Relaxed surfaces of In2MnAg3 (Pm)

Miller indices refer to the conventional cell with roughly a = 5.1 Å, b = 4.8 Å, c = 5.1 Å, beta = 120.0°. A slab's termination, or an adsorbate's site, needn't be the most stable one. Unless it was free, the lattice is the bulk crystal's, which may come from another functional.

A (010) slab (24 Ag, 16 In and 8 Mn atoms), relaxed in RPBE with the first 24 atoms held:
48
Lattice="9.1524 0 0 0.002 10.5819 0 0 0 21.829" pbc="T T F"
In 0.024 0.036 5.718
In 4.584 2.646 5.719
In 0.025 5.327 5.718
In 4.585 7.937 5.719
Ag 6.08 0.021 5.936
Ag 1.493 2.662 5.932
Ag 6.081 5.312 5.936
Ag 1.494 7.953 5.932
Mn 3.047 0.04 6.019
Mn 7.622 2.756 6.02
Mn 3.048 5.331 6.019
Mn 7.623 8.046 6.02
Ag 4.485 0.832 8.426
Ag 1.546 0.919 8.426
In 7.5 0.959 8.426
Ag 9.066 3.493 8.426
In 2.927 3.589 8.426
Ag 6.114 3.573 8.426
Ag 4.486 6.123 8.426
Ag 1.547 6.21 8.426
In 7.502 6.25 8.426
Ag 9.067 8.783 8.426
In 2.928 8.88 8.426
Ag 6.115 8.864 8.426
Ag 6.118 0.034 10.908
Ag 1.533 2.666 10.911
Ag 6.119 5.325 10.908
Ag 1.534 7.957 10.911
In 0.049 0.034 10.953
Mn 3.077 0.006 10.966
In 4.618 2.642 10.957
Mn 7.645 2.728 10.958
In 0.05 5.325 10.953
Mn 3.078 5.297 10.966
In 4.619 7.933 10.957
Mn 7.646 8.019 10.958
Ag 4.522 0.834 13.391
Ag 1.555 0.898 13.387
Ag 6.129 3.546 13.384
Ag 9.097 3.49 13.384
Ag 4.523 6.125 13.391
Ag 1.556 6.189 13.387
Ag 6.13 8.837 13.384
Ag 9.098 8.781 13.384
In 7.552 0.899 13.673
In 2.98 3.536 13.669
In 7.553 6.19 13.673
In 2.981 8.827 13.669

A (010) slab with H added as an adsorbate (24 Ag, 1 H, 16 In and 8 Mn atoms, net moment 0.3 μB), relaxed in RPBE with the first 24 atoms held:
49
Lattice="9.1524 0 0 0.002 10.5819 0 0 0 21.829" pbc="T T F"
In 7.568 0.854 5.708
In 2.996 3.498 5.719
In 7.569 6.145 5.708
In 2.997 8.789 5.719
Ag 4.524 0.8 5.968
Ag 1.562 0.852 5.974
Ag 6.136 3.494 5.973
Ag 9.098 3.454 5.971
Ag 1.563 6.143 5.974
Ag 4.525 6.091 5.968
Ag 9.099 8.745 5.971
Ag 6.137 8.785 5.973
Mn 3.104 0.016 8.426
Ag 1.511 2.618 8.426
In 4.657 2.599 8.426
Mn 7.672 2.705 8.426
In 0.083 5.273 8.426
Mn 3.105 5.307 8.426
Ag 6.099 5.261 8.426
Ag 1.512 7.909 8.426
In 4.658 7.89 8.426
Mn 7.673 7.995 8.426
In 0.084 10.564 8.426
Ag 6.1 10.552 8.426
Ag 1.551 0.842 10.908
In 2.916 3.546 10.918
Ag 9.034 3.473 10.944
Ag 4.5 6.13 10.909
Ag 1.507 6.151 10.919
Ag 6.105 8.793 10.935
Ag 9.085 8.768 10.902
Ag 4.531 0.836 10.959
In 7.561 0.878 10.991
Ag 6.073 3.473 10.951
In 7.535 6.168 10.982
In 2.978 8.811 10.971
Mn 3.052 5.301 13.293
Mn 7.665 7.977 13.33
Mn 3.083 10.567 13.329
Ag 1.434 2.588 13.41
Mn 7.609 2.656 13.386
Ag 6.053 5.257 13.413
Ag 1.515 7.854 13.423
Ag 6.134 10.485 13.492
In 4.514 2.625 13.603
In 0.122 10.506 13.627
In 0.031 5.246 13.67
In 4.62 7.894 13.679
H 6.525 1.67 14.363

A (010) slab with H added as an adsorbate (24 Ag, 1 H, 16 In and 8 Mn atoms, net moment 0.3 μB), relaxed in RPBE with the first 24 atoms held:
49
Lattice="9.1524 0 0 0.002 10.5819 0 0 0 21.829" pbc="T T F"
In 7.568 0.854 5.708
In 2.996 3.498 5.719
In 7.569 6.145 5.708
In 2.997 8.789 5.719
Ag 4.524 0.8 5.968
Ag 1.562 0.852 5.974
Ag 6.136 3.494 5.973
Ag 9.098 3.454 5.971
Ag 1.563 6.143 5.974
Ag 4.525 6.091 5.968
Ag 9.099 8.745 5.971
Ag 6.137 8.785 5.973
Mn 3.104 0.016 8.426
Ag 1.511 2.618 8.426
In 4.657 2.599 8.426
Mn 7.672 2.705 8.426
In 0.083 5.273 8.426
Mn 3.105 5.307 8.426
Ag 6.099 5.261 8.426
Ag 1.512 7.909 8.426
In 4.658 7.89 8.426
Mn 7.673 7.995 8.426
In 0.084 10.564 8.426
Ag 6.1 10.552 8.426
Ag 4.502 0.826 10.9
Ag 1.528 0.86 10.916
Ag 6.111 3.472 10.896
Ag 9.087 3.496 10.908
Ag 1.549 6.13 10.929
Ag 4.524 6.107 10.92
In 2.925 8.811 10.942
Ag 9.041 8.771 10.935
In 7.562 0.874 10.98
In 2.98 3.516 10.973
In 7.556 6.188 11.037
Ag 6.063 8.781 10.951
Mn 7.648 2.723 13.324
Mn 3.051 5.261 13.34
Mn 3.077 10.558 13.297
Ag 6.073 0.063 13.396
Ag 1.496 2.607 13.426
Ag 6.053 5.164 13.404
Ag 1.432 7.887 13.422
Mn 7.629 8.078 13.387
In 4.555 7.822 13.637
In 0.083 0.007 13.655
In 4.582 2.592 13.685
In 0.053 5.261 13.675
H 6.449 8.241 14.609

A (010) slab with H added as an adsorbate (24 Ag, 1 H, 16 In and 8 Mn atoms), relaxed in RPBE with the first 24 atoms held:
49
Lattice="9.1524 0 0 0.002 10.5819 0 0 0 21.829" pbc="T T F"
In 0.024 0.036 5.718
In 4.584 2.646 5.719
In 0.025 5.327 5.718
In 4.585 7.937 5.719
Ag 6.08 0.021 5.936
Ag 1.493 2.662 5.932
Ag 6.081 5.312 5.936
Ag 1.494 7.953 5.932
Mn 3.047 0.04 6.019
Mn 7.622 2.756 6.02
Mn 3.048 5.331 6.019
Mn 7.623 8.046 6.02
Ag 4.485 0.832 8.426
Ag 1.546 0.919 8.426
In 7.5 0.959 8.426
Ag 9.066 3.493 8.426
In 2.927 3.589 8.426
Ag 6.114 3.573 8.426
Ag 4.486 6.123 8.426
Ag 1.547 6.21 8.426
In 7.502 6.25 8.426
Ag 9.067 8.783 8.426
In 2.928 8.88 8.426
Ag 6.115 8.864 8.426
Ag 6.104 0.023 10.933
Ag 1.549 2.665 10.914
In 4.626 2.652 10.939
Mn 7.641 2.735 10.948
In 0.069 5.31 10.918
Ag 6.102 5.353 10.933
Ag 1.529 7.952 10.932
In 4.618 7.951 10.92
In 0.056 0.048 10.952
Mn 3.094 5.307 10.984
Mn 7.637 8.035 10.963
Mn 3.085 10.574 10.972
Ag 4.497 0.88 13.374
Ag 1.521 0.988 13.399
Ag 6.114 3.542 13.382
Ag 9.082 3.497 13.373
Ag 4.529 6.127 13.447
Ag 1.537 6.186 13.363
Ag 9.024 8.757 13.392
Ag 6.112 8.824 13.451
In 7.53 0.89 13.63
In 2.988 3.574 13.648
In 7.589 6.144 13.617
In 2.82 8.927 13.631
H 4.617 7.913 14.241

A (010) slab with CO added as an adsorbate (24 Ag, 1 C, 16 In, 8 Mn and 1 O atoms, net moment 1.2 μB), relaxed in RPBE with the first 24 atoms held:
50
Lattice="9.1524 0 0 0.002 10.5819 0 0 0 21.829" pbc="T T F"
In 7.568 0.854 5.708
In 2.996 3.498 5.719
In 7.569 6.145 5.708
In 2.997 8.789 5.719
Ag 4.524 0.8 5.968
Ag 1.562 0.852 5.974
Ag 6.136 3.494 5.973
Ag 9.098 3.454 5.971
Ag 1.563 6.143 5.974
Ag 4.525 6.091 5.968
Ag 9.099 8.745 5.971
Ag 6.137 8.785 5.973
Mn 3.104 0.016 8.426
Ag 1.511 2.618 8.426
In 4.657 2.599 8.426
Mn 7.672 2.705 8.426
In 0.083 5.273 8.426
Mn 3.105 5.307 8.426
Ag 6.099 5.261 8.426
Ag 1.512 7.909 8.426
In 4.658 7.89 8.426
Mn 7.673 7.995 8.426
In 0.084 10.564 8.426
Ag 6.1 10.552 8.426
Ag 1.538 0.839 10.919
Ag 4.518 0.808 10.907
In 2.959 3.523 10.946
Ag 6.109 3.483 10.947
Ag 9.068 3.49 10.948
Ag 4.507 6.122 10.903
Ag 1.543 6.154 10.897
Ag 6.115 8.79 10.905
Ag 9.091 8.775 10.9
In 7.569 0.909 11.042
In 7.547 6.176 10.978
In 2.978 8.805 10.978
Mn 7.635 2.703 13.345
Mn 3.064 5.293 13.315
Mn 7.648 8.016 13.317
Mn 3.054 10.576 13.33
Ag 1.532 2.594 13.394
Ag 6.046 5.282 13.388
Ag 1.483 7.896 13.419
Ag 6.057 10.496 13.427
In 4.651 2.573 13.607
In 0.042 5.247 13.614
In 0.035 0.008 13.691
In 4.608 7.888 13.672
C 7.624 2.723 15.239
O 7.616 2.733 16.407

A (010) slab (24 Ag, 16 In and 8 Mn atoms), relaxed in RPBE with the first 24 atoms held:
48
Lattice="9.1524 0 0 0.002 10.5819 0 0 0 21.829" pbc="T T F"
In 7.568 0.854 5.708
In 2.996 3.498 5.719
In 7.569 6.145 5.708
In 2.997 8.789 5.719
Ag 4.524 0.8 5.968
Ag 1.562 0.852 5.974
Ag 6.136 3.494 5.973
Ag 9.098 3.454 5.971
Ag 1.563 6.143 5.974
Ag 4.525 6.091 5.968
Ag 9.099 8.745 5.971
Ag 6.137 8.785 5.973
Mn 3.104 0.016 8.426
Ag 1.511 2.618 8.426
In 4.657 2.599 8.426
Mn 7.672 2.705 8.426
In 0.083 5.273 8.426
Mn 3.105 5.307 8.426
Ag 6.099 5.261 8.426
Ag 1.512 7.909 8.426
In 4.658 7.89 8.426
Mn 7.673 7.995 8.426
In 0.084 10.564 8.426
Ag 6.1 10.552 8.426
Ag 1.537 0.842 10.925
Ag 4.517 0.821 10.916
Ag 6.101 3.489 10.926
Ag 9.088 3.488 10.918
Ag 1.536 6.143 10.925
Ag 4.512 6.119 10.919
Ag 6.112 8.784 10.918
Ag 9.09 8.776 10.911
In 7.558 0.882 11.007
In 2.972 3.522 10.974
In 7.553 6.17 10.995
In 2.979 8.809 10.98
Mn 3.073 0.014 13.335
Mn 7.655 2.764 13.334
Mn 3.072 5.31 13.336
Mn 7.656 8.032 13.335
Ag 1.517 2.614 13.426
Ag 6.068 5.269 13.431
Ag 1.498 7.913 13.428
Ag 6.079 10.536 13.435
In 0.071 0.004 13.681
In 4.634 2.598 13.656
In 0.073 5.294 13.672
In 4.626 7.895 13.672
